Relaxed surfaces of TcAlGe (I4mm)

Miller indices refer to the conventional cell with roughly a = 3.2 Å, c = 8.2 Å. A slab's termination, or an adsorbate's site, needn't be the most stable one. Unless it was free, the lattice is the bulk crystal's, which may come from another functional.

A (001) slab (4 Al, 4 Ge and 4 Tc atoms), relaxed in r2SCAN with the first 4 atoms held:
12
Lattice="3.2204 0 0 0 3.2204 0 0 0 29.3373" pbc="T T F"
Tc 0 0 12.671
Ge 1.61 1.61 13.953
Al 0 0 15.385
Tc 1.61 1.61 16.754
Al 0 0 7.291
Tc 1.61 1.61 8.606
Ge 0 0 9.898
Al 1.61 1.61 11.31
Ge 0 0 18.046
Al 1.61 1.61 19.457
Tc 0 0 20.751
Ge 1.61 1.61 22.058

A (110) slab (7 Al, 7 Ge and 7 Tc atoms), relaxed in r2SCAN:
21
Lattice="4.5543 0 0 -2.2772 4.0823 0 0 0 28.103" pbc="T T F"
Ge 2.277 1.278 7.166
Al 0 2.689 7.262
Tc 2.277 4.058 7.314
Ge 0 1.257 9.499
Al 2.277 2.693 9.479
Tc 0 4.078 9.511
Ge 2.277 1.269 11.775
Al 0 2.695 11.771
Tc 2.277 4.061 11.777
Ge 0 1.265 14.051
Al 2.277 2.694 14.051
Tc 0 4.065 14.051
Ge 2.277 1.269 16.328
Al 0 2.695 16.332
Tc 2.277 4.061 16.326
Ge 0 1.257 18.604
Al 2.277 2.693 18.624
Tc 0 4.078 18.592
Al 0 2.689 20.841
Tc 2.277 4.058 20.789
Ge 2.277 1.278 20.937

A (103) slab (8 Al, 8 Ge and 8 Tc atoms), relaxed in r2SCAN with the first 12 atoms held:
24
Lattice="3.2204 0 0 -1.6102 6.3245 0 0 0 29.0512" pbc="T T F"
Al 1.61 0.686 11.432
Tc 0 2.799 11.438
Ge 1.61 4.856 11.377
Tc 0 0.34 13.517
Ge 1.61 2.397 13.456
Al 0 4.551 13.51
Ge 0 6.261 15.535
Al 0 2.091 15.589
Tc 1.61 4.204 15.595
Ge 0 3.802 17.613
Tc 1.61 1.745 17.674
Al 1.61 5.956 17.668
Ge 0 3.38 7.201
Al 1.61 5.7 7.265
Tc 1.61 1.451 7.405
Ge 0 1.025 9.334
Al 1.61 3.178 9.349
Tc 0 5.272 9.336
Ge 0 1.331 19.716
Al 1.61 3.484 19.732
Tc 0 5.609 19.757
Tc 0 3.082 21.681
Ge 1.61 5.103 21.81
Al 1.61 1.051 21.855

A (105) slab (10 Al, 10 Ge and 10 Tc atoms), relaxed in r2SCAN with the first 12 atoms held:
30
Lattice="3.2204 0 0 -1.6102 9.0268 0 0 0 28.4551" pbc="T T F"
Al 1.61 1.629 11.589
Tc 0 3.685 12.082
Ge 1.61 5.7 12.497
Al 0 7.784 13.046
Tc 0 0.812 13.538
Ge 1.61 2.828 13.953
Al 0 4.912 14.502
Tc 1.61 6.967 14.995
Ge 0 8.983 15.41
Al 0 2.039 15.958
Tc 1.61 4.095 16.451
Ge 0 6.11 16.866
Al 0 1.236 7.335
Tc 1.61 3.23 7.844
Ge 0 5.191 8.044
Al 1.61 7.443 8.636
Tc 1.61 0.425 9.219
Ge 0 2.442 9.652
Al 1.61 4.532 10.117
Tc 0 6.571 10.585
Ge 1.61 8.572 11.05
Al 1.61 8.19 17.427
Tc 1.61 1.205 17.908
Ge 0 3.204 18.341
Al 1.61 5.285 18.814
Tc 0 7.337 19.329
Ge 0 0.309 19.804
Al 1.61 2.465 20.378
Tc 0 4.473 20.636
Ge 1.61 6.343 21.144
